Relaxed structures: Fm-3m MgO(100) on Cmc21 BaMgF4(010)

8 cells of MgO(100) on 3 of BaMgF4(010), with [001] along [100]; the film is strained by +3.3% and −1.8% in the plane and −0.1% along its normal. The learned potential PET-MAD placed the film on the substrate, for up to three pairs of terminations. DFT then relaxed up to 6 Å on each side of the interface, with the rest of the substrate held and the rest of the film rigid, and the same atoms of each slab alone.

The interface (18 Ba, 72 F, 90 Mg and 72 O atoms), relaxed in r2SCAN+rVV10:
252
Lattice="4.1085 0 0 0 17.2939 0 0 0 53.76" pbc="T T F"
F 2.054 4.315 7.442
F 2.054 10.079 7.442
F 2.054 15.844 7.442
F 2.054 1.431 7.818
F 2.054 7.196 7.818
F 2.054 12.96 7.818
Ba 4.106 2.891 8.306
Ba 4.106 8.656 8.306
Ba 4.106 14.42 8.306
Mg 2.055 5.606 8.883
Mg 2.055 11.371 8.883
Mg 2.055 17.136 8.883
F 0 5.572 9.054
F 0 11.337 9.054
F 0 17.101 9.054
F 2.054 3.886 9.964
F 2.054 9.651 9.964
F 2.054 15.416 9.964
F 2.054 0.961 10.516
F 2.054 6.726 10.516
F 2.054 12.49 10.516
F 0.001 2.664 11.345
F 0.001 8.429 11.345
F 0.001 14.194 11.345
Mg 2.055 2.69 11.487
Mg 2.055 8.455 11.487
Mg 2.055 14.22 11.487
Ba 0 5.752 12.315
Ba 0 11.516 12.315
Ba 0 17.281 12.315
F 2.054 4.199 12.674
F 2.054 9.963 12.674
F 2.054 15.728 12.674
F 2.054 1.515 13.042
F 2.054 7.279 13.042
F 2.054 13.044 13.042
F 0 4.397 14.564
F 0 10.162 14.564
F 0 15.926 14.564
F 0 1.317 14.932
F 0 7.081 14.932
F 0 12.846 14.932
Ba 2.054 2.869 15.29
Ba 2.054 8.634 15.29
Ba 2.054 14.399 15.29
Mg 0 5.569 16.117
Mg 0 11.334 16.117
Mg 0 17.099 16.117
F 2.054 5.54 16.241
F 2.054 11.304 16.241
F 2.054 17.069 16.241
F 0 3.819 17.046
F 0 9.584 17.046
F 0 15.349 17.046
F 0 0.937 17.681
F 0 6.702 17.681
F 0 12.466 17.681
F 2.054 2.657 18.487
F 2.054 8.422 18.487
F 2.054 14.187 18.487
Mg 0 2.687 18.611
Mg 0 8.452 18.611
Mg 0 14.216 18.611
Ba 2.054 5.752 19.437
Ba 2.054 11.516 19.437
Ba 2.054 17.281 19.437
F 0 4.199 19.796
F 0 9.963 19.796
F 0 15.728 19.796
F 0 1.515 20.164
F 0 7.279 20.164
F 0 13.044 20.164
F 2.054 4.397 21.686
F 2.054 10.162 21.686
F 2.054 15.926 21.686
F 2.054 1.317 22.054
F 2.054 7.081 22.054
F 2.054 12.846 22.054
Ba 4.107 2.85 22.433
Ba 4.107 14.399 22.405
Ba 4.108 8.621 22.455
Mg 2.052 5.569 23.225
Mg 2.052 11.342 23.243
Mg 2.051 17.102 23.259
F 4.105 5.503 23.364
F 4.107 11.325 23.373
F 4.106 17.099 23.408
F 2.05 15.294 24.098
F 2.052 9.645 24.242
F 2.049 3.875 24.295
F 2.049 6.837 24.656
F 2.049 1.04 24.796
F 2.049 12.418 24.866
F 4.101 14.135 25.565
F 4.105 8.496 25.672
Mg 2.047 14.22 25.729
F 4.1 2.706 25.806
Mg 2.05 8.473 25.812
Mg 2.046 2.711 25.922
Ba 4.103 5.685 26.375
Ba 4.098 0.008 26.517
Ba 4.101 11.5 26.542
F 2.046 15.857 26.672
F 2.047 4.277 27.025
F 2.056 7.077 27.11
F 2.044 9.963 27.063
F 2.038 13.159 27.348
F 2.04 1.377 27.376
O 4.077 5.216 29.428
O 4.077 0.799 29.472
Mg 2.023 0.88 29.516
Mg 2.021 13.743 29.455
Mg 4.075 3.017 29.626
Mg 2.022 5.183 29.588
Mg 2.02 9.492 29.569
O 4.074 9.521 29.587
O 4.075 13.75 29.597
O 2.02 15.945 29.585
O 2.021 3.035 29.659
O 2.018 7.359 29.718
Mg 4.072 7.382 29.699
O 2.018 11.606 29.655
Mg 4.074 15.892 29.706
Mg 4.072 11.635 29.818
O 2.021 0.832 31.674
Mg 4.075 0.831 31.677
Mg 2.02 3 31.7
O 4.074 3.008 31.698
O 2.02 5.166 31.699
Mg 4.075 5.172 31.716
Mg 2.019 7.338 31.741
O 4.073 7.32 31.749
O 2.019 9.495 31.744
Mg 4.073 9.478 31.744
O 2.02 13.798 31.72
Mg 4.074 13.802 31.72
Mg 2.02 15.952 31.693
O 4.074 15.965 31.719
Mg 2.018 11.646 31.759
O 4.073 11.639 31.787
Mg 2.019 0.832 33.795
O 4.074 0.838 33.794
O 2.019 2.995 33.804
Mg 4.074 2.992 33.806
Mg 2.019 5.156 33.811
O 4.074 5.153 33.808
O 2.019 7.315 33.826
Mg 4.073 7.32 33.829
Mg 2.019 9.484 33.825
O 4.073 9.478 33.83
O 2.019 11.647 33.836
Mg 4.073 11.648 33.842
Mg 2.019 13.812 33.813
O 4.073 13.813 33.82
O 2.019 15.974 33.807
Mg 4.073 15.969 33.813
O 2.019 0.835 35.91
Mg 4.073 0.835 35.91
Mg 2.019 2.996 35.91
O 4.073 2.996 35.91
O 2.019 5.158 35.91
Mg 4.073 5.158 35.91
Mg 2.019 7.32 35.91
O 4.073 7.32 35.91
O 2.019 9.482 35.91
Mg 4.073 9.482 35.91
Mg 2.019 11.643 35.91
O 4.073 11.643 35.91
O 2.019 13.805 35.91
Mg 4.073 13.805 35.91
Mg 2.019 15.967 35.91
O 4.073 15.967 35.91
Mg 2.019 0.835 38
O 4.073 0.835 38
O 2.019 2.996 38
Mg 4.073 2.996 38
Mg 2.019 5.158 38
O 4.073 5.158 38
O 2.019 7.32 38
Mg 4.073 7.32 38
Mg 2.019 9.482 38
O 4.073 9.482 38
O 2.019 11.643 38
Mg 4.073 11.643 38
Mg 2.019 13.805 38
O 4.073 13.805 38
O 2.019 15.967 38
Mg 4.073 15.967 38
O 2.019 0.835 40.09
Mg 4.073 0.835 40.09
Mg 2.019 2.996 40.09
O 4.073 2.996 40.09
O 2.019 5.158 40.09
Mg 4.073 5.158 40.09
Mg 2.019 7.32 40.09
O 4.073 7.32 40.09
O 2.019 9.482 40.09
Mg 4.073 9.482 40.09
Mg 2.019 11.643 40.09
O 4.073 11.643 40.09
O 2.019 13.805 40.09
Mg 4.073 13.805 40.09
Mg 2.019 15.967 40.09
O 4.073 15.967 40.09
Mg 2.018 0.833 42.183
O 4.072 0.833 42.166
O 2.017 2.995 42.166
Mg 4.072 2.995 42.183
Mg 2.018 5.157 42.183
O 4.072 5.157 42.166
O 2.017 7.318 42.166
Mg 4.072 7.319 42.183
Mg 2.018 9.48 42.183
O 4.072 9.48 42.166
O 2.017 11.642 42.166
Mg 4.072 11.642 42.183
Mg 2.018 13.804 42.183
O 4.072 13.803 42.166
O 2.017 15.965 42.166
Mg 4.072 15.966 42.183
O 2.016 0.832 44.253
Mg 4.071 0.835 44.272
Mg 2.017 2.996 44.272
O 4.071 2.993 44.253
O 2.016 5.155 44.253
Mg 4.071 5.158 44.272
Mg 2.017 7.32 44.272
O 4.071 7.317 44.253
O 2.016 9.478 44.253
Mg 4.071 9.482 44.272
Mg 2.017 11.643 44.272
O 4.071 11.64 44.253
O 2.016 13.802 44.253
Mg 4.071 13.805 44.272
Mg 2.017 15.967 44.272
O 4.071 15.964 44.253
Mg 2.018 0.832 46.352
O 4.072 0.831 46.371
O 2.018 2.993 46.371
Mg 4.072 2.994 46.352
Mg 2.018 5.155 46.352
O 4.072 5.155 46.371
O 2.018 7.316 46.371
Mg 4.072 7.317 46.352
Mg 2.018 9.479 46.352
O 4.072 9.478 46.371
O 2.018 11.64 46.371
Mg 4.072 11.64 46.352
Mg 2.018 13.802 46.352
O 4.072 13.802 46.371
O 2.018 15.963 46.371
Mg 4.072 15.964 46.352

The strained slab of Fm-3m MgO(100) alone (72 Mg and 72 O atoms), relaxed in r2SCAN+rVV10:
144
Lattice="4.1085 0 0 0 17.2939 0 0 0 30.24" pbc="T T F"
O 4.063 0.821 6.726
O 2.009 2.983 6.726
O 4.063 5.145 6.726
O 2.009 7.307 6.726
O 4.063 9.469 6.726
O 2.009 11.63 6.726
O 4.063 13.792 6.726
O 2.009 15.954 6.726
Mg 2.009 0.821 6.768
Mg 4.063 2.983 6.768
Mg 2.009 5.145 6.768
Mg 4.063 7.307 6.768
Mg 2.009 9.469 6.768
Mg 4.063 11.63 6.768
Mg 2.009 13.792 6.768
Mg 4.063 15.954 6.768
O 2.009 0.821 8.846
Mg 4.063 0.821 8.839
Mg 2.009 2.983 8.839
O 4.063 2.983 8.846
O 2.009 5.145 8.846
Mg 4.063 5.145 8.839
Mg 2.009 7.307 8.839
O 4.063 7.307 8.846
O 2.009 9.469 8.846
Mg 4.063 9.469 8.839
Mg 2.009 11.63 8.839
O 4.063 11.63 8.846
O 2.009 13.792 8.846
Mg 4.063 13.792 8.839
Mg 2.009 15.954 8.839
O 4.063 15.954 8.846
Mg 2.009 0.822 10.937
O 4.063 0.822 10.936
O 2.009 2.983 10.936
Mg 4.063 2.983 10.937
Mg 2.009 5.145 10.937
O 4.063 5.145 10.936
O 2.009 7.307 10.936
Mg 4.063 7.307 10.937
Mg 2.009 9.469 10.937
O 4.063 9.469 10.936
O 2.009 11.63 10.936
Mg 4.063 11.63 10.937
Mg 2.009 13.792 10.937
O 4.063 13.792 10.936
O 2.009 15.954 10.936
Mg 4.063 15.954 10.937
O 2.009 0.822 13.03
Mg 4.063 0.822 13.03
Mg 2.009 2.984 13.03
O 4.063 2.984 13.03
O 2.009 5.146 13.03
Mg 4.063 5.146 13.03
Mg 2.009 7.307 13.03
O 4.063 7.307 13.03
O 2.009 9.469 13.03
Mg 4.063 9.469 13.03
Mg 2.009 11.631 13.03
O 4.063 11.631 13.03
O 2.009 13.792 13.03
Mg 4.063 13.792 13.03
Mg 2.009 15.954 13.03
O 4.063 15.954 13.03
Mg 2.009 0.822 15.12
O 4.063 0.822 15.12
O 2.009 2.984 15.12
Mg 4.063 2.984 15.12
Mg 2.009 5.146 15.12
O 4.063 5.146 15.12
O 2.009 7.307 15.12
Mg 4.063 7.307 15.12
Mg 2.009 9.469 15.12
O 4.063 9.469 15.12
O 2.009 11.631 15.12
Mg 4.063 11.631 15.12
Mg 2.009 13.792 15.12
O 4.063 13.792 15.12
O 2.009 15.954 15.12
Mg 4.063 15.954 15.12
O 2.009 0.822 17.21
Mg 4.063 0.822 17.21
Mg 2.009 2.984 17.21
O 4.063 2.984 17.21
O 2.009 5.146 17.21
Mg 4.063 5.146 17.21
Mg 2.009 7.307 17.21
O 4.063 7.307 17.21
O 2.009 9.469 17.21
Mg 4.063 9.469 17.21
Mg 2.009 11.631 17.21
O 4.063 11.631 17.21
O 2.009 13.792 17.21
Mg 4.063 13.792 17.21
Mg 2.009 15.954 17.21
O 4.063 15.954 17.21
Mg 2.008 0.821 19.303
O 4.062 0.82 19.286
O 2.008 2.982 19.286
Mg 4.062 2.983 19.303
Mg 2.008 5.144 19.303
O 4.062 5.144 19.286
O 2.008 7.306 19.286
Mg 4.062 7.306 19.303
Mg 2.008 9.468 19.303
O 4.062 9.467 19.286
O 2.008 11.629 19.286
Mg 4.062 11.63 19.303
Mg 2.008 13.791 19.303
O 4.062 13.791 19.286
O 2.008 15.953 19.286
Mg 4.062 15.953 19.303
O 2.007 0.819 21.373
Mg 4.061 0.822 21.392
Mg 2.007 2.984 21.392
O 4.061 2.981 21.373
O 2.007 5.142 21.373
Mg 4.061 5.145 21.392
Mg 2.007 7.307 21.392
O 4.061 7.304 21.373
O 2.007 9.466 21.373
Mg 4.061 9.469 21.392
Mg 2.007 11.631 21.392
O 4.061 11.627 21.373
O 2.007 13.789 21.373
Mg 4.061 13.792 21.392
Mg 2.007 15.954 21.392
O 4.061 15.951 21.373
Mg 2.008 0.819 23.472
O 4.062 0.818 23.491
O 2.008 2.98 23.491
Mg 4.062 2.981 23.472
Mg 2.008 5.143 23.472
O 4.062 5.142 23.491
O 2.008 7.304 23.491
Mg 4.062 7.304 23.472
Mg 2.008 9.466 23.472
O 4.062 9.465 23.491
O 2.008 11.627 23.491
Mg 4.062 11.628 23.472
Mg 2.008 13.79 23.472
O 4.062 13.789 23.491
O 2.008 15.951 23.491
Mg 4.062 15.951 23.472
